Relaxed structures: P2/c MgWO4(010) on I-42d CuInS2(101)

3 cells of MgWO4(010) on 2 of CuInS2(101), with [101] along [11-1]; the film is strained by +2.5% and −3.1% in the plane and +0.7% along its normal. The learned potential PET-MAD placed the film on the substrate, for up to three pairs of terminations. DFT then relaxed up to 6 Å on each side of the interface, with the rest of the substrate held and the rest of the film rigid, and the same atoms of each slab alone.

The interface (20 Cu, 20 In, 24 Mg, 96 O, 40 S and 24 W atoms), relaxed in r2SCAN+rVV10:
224
Lattice="-2.7485 6.1944 0 -8.2456 -6.1944 0 0 0 60.48" pbc="T T F"
S -6.893 -0.528 6.745
S -1.396 -0.528 6.745
S -9.383 -2.906 7.946
S -3.886 -2.906 7.946
In -7.856 1.217 8.03
In -2.358 1.217 8.03
In -5.48 -1.175 8.611
In -2.731 5.019 8.611
S -9.729 0.827 9.528
S -4.232 0.827 9.528
Cu -8.348 -3.522 9.886
Cu -5.6 2.673 9.886
S -7.009 -1.733 10.53
S -4.26 4.461 10.53
Cu -8.227 0.115 11.132
Cu -2.73 0.115 11.132
S -6.885 1.922 11.641
S -1.388 1.922 11.641
In -5.497 -2.343 12.389
In -2.748 3.852 12.389
S -9.46 -0.489 13.005
S -3.963 -0.489 13.005
In -8.246 -4.83 13.621
In -5.497 1.364 13.621
S -6.871 -2.906 14.38
S -4.123 3.289 14.38
Cu -8.246 -1.123 14.853
Cu -2.748 -1.123 14.853
S -7.031 0.73 15.468
S -1.534 0.73 15.468
Cu -5.497 -3.61 16.084
Cu -2.748 2.584 16.084
S -9.62 -1.828 16.557
S -4.123 -1.828 16.557
In -8.246 -6.098 17.316
In -5.497 0.097 17.316
S -6.712 -4.244 17.932
S -3.963 1.95 17.932
In -8.246 -2.391 18.547
In -5.497 3.803 18.547
S -6.871 -0.467 19.306
S -1.374 -0.467 19.306
Cu -8.246 1.316 19.779
Cu -2.748 1.316 19.779
S -4.282 -3.025 20.395
S -1.534 3.17 20.395
Cu -5.497 -1.171 21.01
Cu -2.748 5.023 21.01
S -9.62 0.611 21.483
S -4.123 0.611 21.483
In -8.246 -3.659 22.242
In -5.497 2.536 22.242
S -6.712 -1.805 22.858
S -3.963 4.389 22.858
In -8.246 0.048 23.474
In -2.748 0.048 23.474
S -6.871 1.973 24.232
S -1.374 1.973 24.232
Cu -5.497 -2.439 24.705
Cu -2.748 3.755 24.705
S -9.78 -0.586 25.321
S -4.282 -0.586 25.321
Cu -8.198 -4.901 25.89
Cu -5.497 1.272 25.949
S -6.848 -3.131 26.427
S -4.137 3.072 26.401
In -8.243 -1.226 27.17
In -2.769 -1.222 27.186
S -1.269 0.7 27.665
S -6.758 0.66 27.788
In -2.725 2.58 28.387
In -5.595 -3.716 28.516
Cu -8.017 -5.841 29.248
S -4.109 -1.83 29.219
S -9.717 -1.598 29.165
Cu -5.137 0.236 29.208
Cu -5.458 3.039 30.227
S -7.125 -4.153 30.343
S -3.819 1.609 30.32
Cu -8.509 -2.451 30.779
O -7.324 -1.583 32.296
O -0.937 0.488 32.342
O -5.661 2.639 32.345
O -1.575 3.263 32.331
O -3.487 -0.845 32.394
O -7.858 1.158 32.395
Mg -6.261 -3.371 32.678
Mg -4.499 0.922 32.711
Mg -2.644 4.973 32.793
W -7.642 -0.228 33.445
W -1.26 1.849 33.431
W -3.147 -2.187 33.48
O -7.677 -4.028 33.88
O -4.972 -2.537 33.925
O -9.486 -0.464 33.872
O -5.82 0.079 33.905
O -3.089 1.595 33.884
O -4.041 4.226 33.886
O -7.234 -1.49 35.127
O -3.558 -0.956 35.148
O -0.811 0.578 35.088
O -8.135 1.118 35.121
O -5.387 2.623 35.115
O -1.733 3.193 35.096
W -7.208 -5.333 35.52
W -5.402 -1.227 35.549
W -3.563 2.907 35.529
Mg -8.617 -2.25 36.404
Mg -2.173 -0.178 36.41
Mg -6.762 1.88 36.409
O -7.451 -3.97 36.648
O -9.765 -0.52 36.641
O -3.78 4.285 36.649
O -5.177 -2.598 36.672
O -5.617 0.155 36.663
O -3.332 1.536 36.653
O -7.457 -1.561 38.06
O -3.33 -0.872 38.06
O -1.043 0.503 38.06
O -7.911 1.193 38.06
O -5.624 2.568 38.06
O -1.498 3.258 38.06
Mg -6.311 -3.283 38.303
Mg -4.479 0.846 38.303
Mg -2.646 4.976 38.303
W -3.105 -2.25 39.185
W -7.686 -0.185 39.185
W -1.273 1.88 39.185
O -7.681 -4.054 39.594
O -4.943 -2.512 39.593
O -9.524 -0.447 39.593
O -5.848 0.076 39.594
O -3.11 1.618 39.593
O -4.016 4.205 39.594
O -7.233 -1.483 40.819
O -3.558 -0.957 40.821
O -0.819 0.582 40.819
O -8.139 1.108 40.821
O -5.4 2.647 40.819
O -1.725 3.172 40.821
W -7.227 -5.347 41.229
W -5.395 -1.217 41.229
W -3.563 2.912 41.229
Mg -8.601 -2.25 42.11
Mg -2.188 -0.185 42.11
Mg -6.769 1.88 42.11
O -7.455 -3.97 42.353
O -5.168 -2.595 42.354
O -9.748 -0.53 42.354
O -5.622 0.16 42.353
O -3.335 1.535 42.354
O -3.79 4.289 42.353
O -7.457 -1.561 43.748
O -3.33 -0.872 43.748
O -1.043 0.503 43.748
O -7.911 1.193 43.748
O -5.624 2.568 43.748
O -1.498 3.258 43.748
Mg -6.311 -3.283 43.991
Mg -4.479 0.846 43.991
Mg -2.646 4.976 43.991
W -3.105 -2.25 44.873
W -7.686 -0.185 44.873
W -1.273 1.88 44.873
O -7.681 -4.054 45.282
O -4.943 -2.512 45.281
O -9.524 -0.447 45.281
O -5.848 0.076 45.282
O -3.11 1.618 45.281
O -4.016 4.205 45.282
O -7.233 -1.483 46.508
O -3.558 -0.957 46.509
O -0.819 0.582 46.508
O -8.139 1.108 46.509
O -5.4 2.647 46.508
O -1.725 3.172 46.509
W -7.227 -5.347 46.917
W -5.395 -1.217 46.917
W -3.563 2.912 46.917
Mg -8.601 -2.25 47.798
Mg -2.188 -0.185 47.798
Mg -6.769 1.88 47.798
O -7.455 -3.97 48.041
O -5.168 -2.595 48.042
O -9.748 -0.53 48.042
O -5.622 0.16 48.041
O -3.335 1.535 48.042
O -3.79 4.289 48.041
O -7.461 -1.56 49.428
O -3.329 -0.874 49.427
O -1.047 0.505 49.428
O -7.91 1.191 49.427
O -5.628 2.57 49.428
O -1.497 3.256 49.427
Mg -6.312 -3.283 49.697
Mg -4.48 0.846 49.697
Mg -2.647 4.976 49.697
W -3.105 -2.249 50.544
W -7.686 -0.185 50.544
W -1.273 1.88 50.544
O -7.704 -4.026 50.991
O -4.925 -2.536 50.99
O -9.506 -0.471 50.99
O -5.871 0.104 50.991
O -3.093 1.594 50.99
O -4.039 4.233 50.991
O -7.204 -1.519 52.184
O -3.59 -0.919 52.184
O -0.791 0.546 52.184
O -8.171 1.146 52.184
O -5.372 2.611 52.184
O -1.758 3.21 52.184
W -7.229 -5.353 52.683
W -5.397 -1.223 52.683
W -3.564 2.907 52.683
Mg -8.602 -2.254 53.268
Mg -2.189 -0.189 53.268
Mg -6.77 1.875 53.268
O -7.6 -3.981 53.757
O -5.023 -2.593 53.756
O -9.604 -0.529 53.756
O -5.767 0.148 53.757
O -3.191 1.536 53.756
O -3.935 4.278 53.757

The strained slab of P2/c MgWO4(010) alone (24 Mg, 96 O and 24 W atoms), relaxed in r2SCAN+rVV10:
144
Lattice="-2.7485 6.1944 0 -8.2456 -6.1944 0 0 0 34.56" pbc="T T F"
O -7.321 -1.535 6.571
O -3.47 -0.866 6.571
O -0.908 0.53 6.571
O -8.05 1.199 6.571
O -5.489 2.595 6.571
O -1.637 3.264 6.571
Mg -6.31 -3.266 7.043
Mg -4.478 0.865 7.043
Mg -2.646 4.994 7.043
W -3.105 -2.233 7.65
W -7.686 -0.168 7.65
W -1.273 1.897 7.65
O -7.706 -3.996 8.139
O -4.917 -2.533 8.14
O -9.498 -0.468 8.14
O -5.873 0.134 8.139
O -3.085 1.597 8.14
O -4.041 4.264 8.139
O -7.221 -1.479 9.339
O -3.572 -0.916 9.338
O -0.808 0.586 9.339
O -8.153 1.148 9.338
O -5.389 2.651 9.339
O -1.74 3.213 9.338
W -7.228 -5.326 9.774
W -5.396 -1.196 9.774
W -3.564 2.933 9.774
Mg -8.604 -2.228 10.632
Mg -2.19 -0.164 10.632
Mg -6.771 1.901 10.632
O -7.452 -3.952 10.893
O -5.174 -2.57 10.893
O -9.755 -0.506 10.893
O -5.62 0.177 10.893
O -3.342 1.559 10.893
O -3.787 4.307 10.893
O -7.459 -1.539 12.29
O -3.333 -0.85 12.29
O -1.046 0.526 12.29
O -7.914 1.215 12.29
O -5.627 2.59 12.29
O -1.501 3.28 12.29
Mg -6.313 -3.261 12.533
Mg -4.481 0.869 12.533
Mg -2.649 4.998 12.533
W -3.107 -2.228 13.415
W -7.688 -0.163 13.415
W -1.275 1.902 13.415
O -7.683 -4.032 13.824
O -4.945 -2.49 13.823
O -9.526 -0.425 13.823
O -5.851 0.098 13.824
O -3.113 1.64 13.823
O -4.018 4.228 13.824
O -7.235 -1.461 15.05
O -0.822 0.604 15.05
O -5.403 2.669 15.05
O -3.56 -0.935 15.051
O -8.141 1.13 15.051
O -1.728 3.195 15.051
W -7.23 -5.325 15.459
W -5.397 -1.195 15.459
W -3.565 2.934 15.459
Mg -8.603 -2.227 16.34
Mg -2.19 -0.163 16.34
Mg -6.771 1.902 16.34
O -7.457 -3.948 16.583
O -5.17 -2.572 16.584
O -9.751 -0.508 16.584
O -5.625 0.182 16.583
O -3.337 1.557 16.584
O -3.792 4.311 16.583
O -7.459 -1.539 17.978
O -3.333 -0.85 17.978
O -1.046 0.526 17.978
O -7.914 1.215 17.978
O -5.627 2.59 17.978
O -1.501 3.28 17.978
Mg -6.313 -3.261 18.221
Mg -4.481 0.869 18.221
Mg -2.649 4.998 18.221
W -3.107 -2.228 19.103
W -7.688 -0.163 19.103
W -1.275 1.902 19.103
O -7.683 -4.032 19.512
O -4.945 -2.49 19.511
O -9.526 -0.425 19.511
O -5.851 0.098 19.512
O -3.113 1.64 19.511
O -4.018 4.228 19.512
O -7.235 -1.461 20.738
O -3.56 -0.935 20.739
O -0.822 0.604 20.738
O -8.141 1.13 20.739
O -5.403 2.669 20.738
O -1.728 3.195 20.739
W -7.23 -5.325 21.147
W -5.397 -1.195 21.147
W -3.565 2.934 21.147
Mg -8.603 -2.227 22.028
Mg -2.19 -0.163 22.028
Mg -6.771 1.902 22.028
O -7.457 -3.948 22.271
O -5.17 -2.572 22.272
O -9.751 -0.508 22.272
O -5.625 0.182 22.271
O -3.337 1.557 22.272
O -3.792 4.311 22.271
O -7.463 -1.537 23.658
O -3.331 -0.852 23.658
O -1.05 0.527 23.658
O -7.912 1.213 23.658
O -5.631 2.592 23.658
O -1.499 3.278 23.658
Mg -6.314 -3.261 23.927
Mg -4.482 0.869 23.927
Mg -2.65 4.998 23.927
W -3.108 -2.227 24.774
W -7.689 -0.162 24.774
W -1.275 1.902 24.774
O -7.706 -4.004 25.222
O -4.927 -2.514 25.221
O -9.508 -0.449 25.221
O -5.873 0.126 25.222
O -3.095 1.616 25.221
O -4.041 4.255 25.222
O -7.207 -1.497 26.414
O -3.593 -0.897 26.414
O -0.794 0.568 26.414
O -8.174 1.168 26.414
O -5.375 2.633 26.414
O -1.76 3.233 26.414
W -7.231 -5.33 26.913
W -5.399 -1.201 26.913
W -3.567 2.929 26.913
Mg -8.604 -2.232 27.498
Mg -2.191 -0.167 27.498
Mg -6.772 1.898 27.498
O -7.602 -3.959 27.987
O -5.026 -2.571 27.986
O -9.607 -0.506 27.986
O -5.77 0.17 27.987
O -3.193 1.558 27.986
O -3.937 4.3 27.987

The interface (20 Cu, 20 In, 24 Mg, 96 O, 40 S and 24 W atoms), relaxed in r2SCAN+rVV10:
224
Lattice="-2.7485 6.1944 0 -8.2456 -6.1944 0 0 0 60.48" pbc="T T F"
S -6.781 -4.136 6.745
S -4.032 2.058 6.745
Cu -8.252 -5.532 7.382
Cu -5.503 0.663 7.382
Cu -7.936 -2.775 8.033
Cu -5.187 3.42 8.033
S -7.004 -0.626 8.212
S -1.507 -0.626 8.212
In -8.35 1.441 8.793
In -2.853 1.441 8.793
S -9.519 -2.957 9.577
S -4.022 -2.957 9.577
In -5.496 -1.04 10.161
In -2.747 5.154 10.161
S -9.6 0.859 10.9
S -4.103 0.859 10.9
Cu -8.233 -3.565 11.383
Cu -5.484 2.629 11.383
S -7.031 -1.709 11.995
S -4.282 4.486 11.995
Cu -8.246 0.145 12.611
Cu -2.748 0.145 12.611
S -6.871 1.927 13.084
S -1.374 1.927 13.084
In -5.497 -2.343 13.842
In -2.748 3.852 13.842
S -9.46 -0.489 14.458
S -3.963 -0.489 14.458
In -8.246 -4.83 15.074
In -5.497 1.364 15.074
S -6.871 -2.906 15.833
S -4.123 3.289 15.833
Cu -8.246 -1.123 16.305
Cu -2.748 -1.123 16.305
S -7.031 0.73 16.921
S -1.534 0.73 16.921
Cu -5.497 -3.61 17.537
Cu -2.748 2.584 17.537
S -9.62 -1.828 18.01
S -4.123 -1.828 18.01
In -8.246 -6.098 18.769
In -5.497 0.097 18.769
S -6.712 -4.244 19.384
S -3.963 1.95 19.384
In -8.246 -2.391 20
In -5.497 3.803 20
S -6.871 -0.467 20.759
S -1.374 -0.467 20.759
Cu -8.246 1.316 21.232
Cu -2.748 1.316 21.232
S -4.282 -3.025 21.848
S -1.534 3.17 21.848
Cu -5.497 -1.171 22.463
Cu -2.748 5.023 22.463
S -9.62 0.611 22.936
S -4.123 0.611 22.936
In -8.246 -3.659 23.695
In -5.497 2.536 23.695
S -6.712 -1.805 24.311
S -3.963 4.389 24.311
In -8.246 0.048 24.926
In -2.748 0.048 24.926
S -6.867 1.951 25.696
S -1.364 1.967 25.686
Cu -5.489 -2.458 26.158
Cu -2.739 3.769 26.184
S -9.754 -0.568 26.784
S -4.292 -0.585 26.756
Cu -8.284 -4.924 27.46
Cu -5.675 1.143 27.514
S -6.891 -3.111 27.845
S -4.194 2.925 27.777
In -2.727 -1.291 28.582
In -8.065 -1.017 28.578
In -2.188 2.499 29.068
S -1.075 0.38 29.307
S -6.82 0.865 29.512
In -5.617 -3.443 29.974
S -4.393 -1.397 30.318
S -9.314 -2.067 30.4
O -6.158 -3.617 32.147
O -6.895 -0.892 32.358
O -4.363 0.597 32.391
O -0.566 1.243 32.368
O -5.052 3.282 32.356
O -2.792 4.67 32.479
Mg -3.382 -1.193 32.667
Mg -1.579 3.009 32.744
Mg -7.916 0.816 32.819
W -6.567 -2.266 33.409
W -0.24 -0.096 33.481
W -4.721 1.945 33.458
O -8.373 -2.562 33.875
O -4.769 -1.943 33.865
O -2.074 -0.413 33.937
O -9.355 0.098 33.871
O -6.567 1.633 33.908
O -2.912 2.237 33.954
O -6.127 -3.568 35.039
O -7.034 -0.942 35.056
O -5.221 3.236 35.144
O -4.311 0.616 35.155
O -0.634 1.127 35.158
O -2.45 4.723 35.158
W -8.882 -1.201 35.524
W -7.034 2.926 35.527
W -2.491 0.859 35.564
Mg -7.493 -4.295 36.403
Mg -5.692 -0.174 36.397
Mg -3.83 3.965 36.429
O -8.632 -2.57 36.646
O -4.552 -1.895 36.638
O -9.07 0.176 36.646
O -2.258 -0.514 36.686
O -6.834 1.56 36.658
O -2.68 2.246 36.685
O -8.647 -4.985 38.065
O -6.36 -3.61 38.065
O -6.815 -0.855 38.065
O -4.528 0.52 38.065
O -4.983 3.274 38.065
O -2.695 4.65 38.065
Mg -3.382 -1.202 38.308
Mg -7.963 0.863 38.308
Mg -1.55 2.928 38.308
W -6.589 -2.233 39.19
W -4.757 1.896 39.19
W -2.925 6.026 39.19
O -8.427 -2.495 39.598
O -4.752 -1.972 39.599
O -2.014 -0.43 39.598
O -9.333 0.093 39.599
O -6.595 1.634 39.598
O -2.92 2.157 39.599
O -6.136 -3.531 40.825
O -7.042 -0.94 40.826
O -4.304 0.599 40.825
O -0.629 1.124 40.826
O -5.21 3.189 40.826
O -2.472 4.728 40.825
W -8.88 -1.201 41.234
W -2.466 0.864 41.234
W -7.047 2.929 41.234
Mg -7.505 -4.298 42.115
Mg -5.672 -0.168 42.115
Mg -3.84 3.962 42.115
O -8.652 -2.578 42.359
O -4.526 -1.888 42.358
O -2.239 -0.513 42.359
O -9.107 0.177 42.358
O -6.82 1.552 42.359
O -2.693 2.241 42.358
O -8.647 -4.985 43.753
O -6.36 -3.61 43.753
O -6.815 -0.855 43.753
O -4.528 0.52 43.753
O -4.983 3.274 43.753
O -2.695 4.65 43.753
Mg -3.382 -1.202 43.996
Mg -7.963 0.863 43.996
Mg -1.55 2.928 43.996
W -6.589 -2.233 44.878
W -4.757 1.896 44.878
W -2.925 6.026 44.878
O -8.427 -2.495 45.286
O -4.752 -1.972 45.287
O -2.014 -0.43 45.286
O -9.333 0.093 45.287
O -6.595 1.634 45.286
O -2.92 2.157 45.287
O -6.136 -3.531 46.513
O -7.042 -0.94 46.514
O -4.304 0.599 46.513
O -0.629 1.124 46.514
O -5.21 3.189 46.514
O -2.472 4.728 46.513
W -8.88 -1.201 46.922
W -2.466 0.864 46.922
W -7.047 2.929 46.922
Mg -7.505 -4.298 47.803
Mg -5.672 -0.168 47.803
Mg -3.84 3.962 47.803
O -8.652 -2.578 48.047
O -4.526 -1.888 48.046
O -2.239 -0.513 48.047
O -9.107 0.177 48.046
O -6.82 1.552 48.047
O -2.693 2.241 48.046
O -8.646 -4.987 49.433
O -6.364 -3.608 49.433
O -6.814 -0.857 49.433
O -4.532 0.522 49.433
O -4.981 3.272 49.433
O -2.7 4.652 49.433
Mg -3.383 -1.202 49.702
Mg -7.964 0.863 49.702
Mg -1.551 2.928 49.702
W -6.59 -2.233 50.549
W -4.758 1.897 50.549
W -2.925 6.027 50.549
O -8.409 -2.519 50.995
O -4.775 -1.944 50.997
O -1.996 -0.454 50.995
O -9.356 0.12 50.997
O -6.577 1.61 50.995
O -2.942 2.185 50.997
O -6.108 -3.567 52.189
O -7.075 -0.902 52.189
O -4.276 0.563 52.189
O -0.662 1.162 52.189
O -5.242 3.227 52.189
O -2.443 4.692 52.189
W -8.881 -1.206 52.688
W -2.468 0.859 52.688
W -7.049 2.923 52.688
Mg -7.506 -4.302 53.273
Mg -5.673 -0.173 53.273
Mg -3.841 3.957 53.273
O -8.508 -2.577 53.761
O -4.671 -1.9 53.762
O -2.095 -0.512 53.761
O -9.252 0.165 53.762
O -6.675 1.553 53.761
O -2.839 2.23 53.762
